Relaxed crystal structures

VO(AsO4) (C2), relaxed in r2SCAN+rVV10:
{"group": "I2", "cell": {"a": 6.092, "b": 4.176, "c": 6.306, "beta": 88.85}, "sites": [["V", "2a", 0, 0.079, 0], ["As", "2b", 0, 0.2358, 0.5], ["O", "2a", 0, 0.4574, 0], ["O", "4c", 0.0639, 0.0028, 0.2903], ["O", "4c", 0.2894, 0.9769, 0.9359]]}

VReO6 (C2), relaxed in r2SCAN+rVV10:
{"group": "I2", "cell": {"a": 5.147, "b": 5.45, "c": 7.018, "beta": 90.31}, "sites": [["Re", "2a", 0, 0, 0], ["V", "2b", 0, 0.0133, 0.5], ["O", "4c", 0.248, 0.1994, 0.9466], ["O", "4c", 0.2541, 0.6995, 0.953], ["O", "4c", 0.093, 0.9401, 0.248]]}

VTcO6 (C2), relaxed in r2SCAN+rVV10:
{"group": "I2", "cell": {"a": 5.17, "b": 5.499, "c": 6.961, "beta": 90.6}, "sites": [["Tc", "2a", 0, 0, 0], ["V", "2b", 0, 0.0105, 0.5], ["O", "4c", 0.2455, 0.1919, 0.9445], ["O", "4c", 0.256, 0.6914, 0.9507], ["O", "4c", 0.0942, 0.9305, 0.2464]]}
